Relaxed structures: R-3c Ba3W2O9(01-12) on Cmcm Ta3N5(001)

1 cell of Ba3W2O9(01-12) on 4 of Ta3N5(001), with [01-1-1] along [100]; the film is strained by +4.2% and +1.4% in the plane and −2.5% along its normal. The learned potential PET-MAD placed the film on the substrate, for up to three pairs of terminations. DFT then relaxed up to 6 Å on each side of the interface, with the rest of the substrate held and the rest of the film rigid, and the same atoms of each slab alone.

The strained slab of R-3c Ba3W2O9(01-12) alone (24 Ba, 72 O and 16 W atoms), relaxed in r2SCAN+rVV10:
112
Lattice="-7.7481 0 0 0 -10.2404 0 0 0 34.56" pbc="T T F"
O -5.403 -4.097 6.784
O -1.53 -1.113 6.784
O -0.386 -8.712 7.589
O -4.26 -6.741 7.586
Ba -0.201 -3.417 7.737
Ba -4.076 -1.796 7.737
W -4.855 -5.159 8.136
W -0.982 -0.055 8.137
O -2.85 -9.641 8.508
O -6.724 -5.811 8.506
O -3.236 -4.315 8.479
O -7.11 -0.899 8.478
Ba -5.864 -8.476 9.304
Ba -1.991 -6.977 9.307
O -5.765 -3.641 9.426
O -1.893 -1.573 9.425
O -0.906 -9.563 10.134
O -4.78 -5.894 10.131
O -0.536 -4.349 10.169
O -4.411 -0.863 10.169
W -6.688 -5.159 10.479
W -2.815 -0.056 10.48
O -3.324 -8.622 10.995
O -7.199 -6.833 10.99
Ba -3.535 -3.476 11.136
Ba -7.409 -1.738 11.136
O -6.082 -9.481 12.003
O -2.21 -5.971 12.002
O -6.103 -4.41 12.018
O -2.231 -0.809 12.017
Ba -0.897 -8.567 12.844
Ba -4.775 -6.89 12.846
O -1.119 -3.501 12.924
O -4.997 -1.715 12.921
W -1.607 -5.151 13.506
W -5.481 -0.064 13.506
O -3.91 -9.464 13.813
O -0.037 -5.996 13.811
O -3.528 -4.414 13.821
O -7.407 -0.794 13.818
O -6.411 -8.828 14.637
O -2.546 -6.627 14.632
Ba -6.418 -3.463 14.635
Ba -2.548 -1.756 14.636
O -5.427 -0.801 15.449
O -1.169 -9.458 15.453
O -5.048 -5.99 15.455
O -1.55 -4.422 15.451
W -3.477 -5.153 15.766
W -7.352 -0.065 15.763
O -3.953 -3.5 16.349
O -0.092 -1.716 16.343
Ba -4.187 -8.567 16.424
Ba -0.312 -6.891 16.423
O -6.741 -9.486 17.267
O -2.865 -5.978 17.265
O -6.692 -4.362 17.296
O -2.822 -0.848 17.296
Ba -1.497 -3.446 18.136
Ba -5.374 -1.77 18.137
O -1.719 -8.621 18.215
O -5.597 -6.835 18.213
W -6.081 -5.184 18.798
W -2.206 -0.031 18.798
O -4.128 -9.534 19.112
O -0.259 -5.915 19.11
O -4.51 -4.344 19.104
O -0.636 -0.876 19.103
Ba -7.018 -8.583 19.927
Ba -3.147 -6.876 19.928
O -7.01 -3.708 19.928
O -3.146 -1.507 19.923
O -2.15 -9.543 20.742
O -6.026 -5.921 20.74
O -1.768 -4.338 20.745
O -5.647 -0.87 20.746
W -0.203 -5.186 21.055
W -4.076 -0.033 21.057
O -4.552 -8.62 21.641
O -0.691 -6.836 21.634
Ba -4.787 -3.446 21.716
Ba -0.911 -1.771 21.715
O -7.322 -9.527 22.541
O -3.453 -5.916 22.537
O -7.34 -4.366 22.558
O -3.464 -0.858 22.556
Ba -2.137 -8.605 23.441
Ba -6.014 -6.851 23.439
O -2.349 -3.498 23.574
O -6.234 -1.717 23.568
W -2.865 -5.172 24.079
W -6.74 -0.039 24.08
O -5.145 -9.471 24.395
O -1.275 -5.994 24.392
O -4.766 -4.445 24.424
O -0.896 -0.762 24.425
O -7.665 -8.765 25.136
O -3.799 -6.69 25.134
Ba -7.576 -3.346 25.287
Ba -3.706 -1.871 25.286
O -2.452 -9.443 26.103
O -6.33 -6.008 26.099
O -2.825 -4.531 26.059
O -6.701 -0.69 26.059
W -4.7 -5.178 26.42
W -0.825 -0.042 26.422
Ba -5.515 -8.53 26.819
Ba -1.642 -6.929 26.818
O -5.288 -3.573 26.928
O -1.422 -1.643 26.93
O -0.272 -9.207 27.767
O -4.148 -6.249 27.768
